Relaxed crystal structures

Hf2Zr3N4 (C2/m), relaxed in r2SCAN:
{"group": "I2/m", "cell": {"a": 7.205, "b": 4.555, "c": 7.252, "beta": 89.71}, "sites": [["Zr", "2a", 0, 0, 0], ["Hf", "4i", 0.394, 0, 0.19], ["Zr", "4i", 0.1933, 0, 0.6082], ["N", "4i", 0.6931, 0, 0.0957], ["N", "4i", 0.1052, 0, 0.3023]]}

Hf5Bi4 (I4/m), relaxed in r2SCAN:
{"group": "I4/m", "cell": {"a": 10.918, "c": 3.974}, "sites": [["Hf", "2a", 0, 0, 0], ["Hf", "8h", 0.315, 0.3761, 0], ["Bi", "8h", 0.0555, 0.2881, 0]]}

Hf5Bi4 (P63/mcm), relaxed in r2SCAN:
{"group": "P6_3/mcm", "cell": {"a": 8.989, "c": 6.013}, "sites": [["Hf", "4d", "1/3", "2/3", 0], ["Hf", "6g", 0.2916, 0, 0.25], ["Bi", "6g", 0.619, 0, 0.25], ["Bi", "2b", 0, 0, 0]]}

Hf5Sb3N (P63/mcm), relaxed in r2SCAN:
{"group": "P6_3/mcm", "cell": {"a": 8.277, "c": 5.758}, "sites": [["Hf", "4d", "1/3", "2/3", 0], ["Hf", "6g", 0.2206, 0, 0.25], ["Sb", "6g", 0.5974, 0, 0.25], ["N", "2b", 0, 0, 0]]}
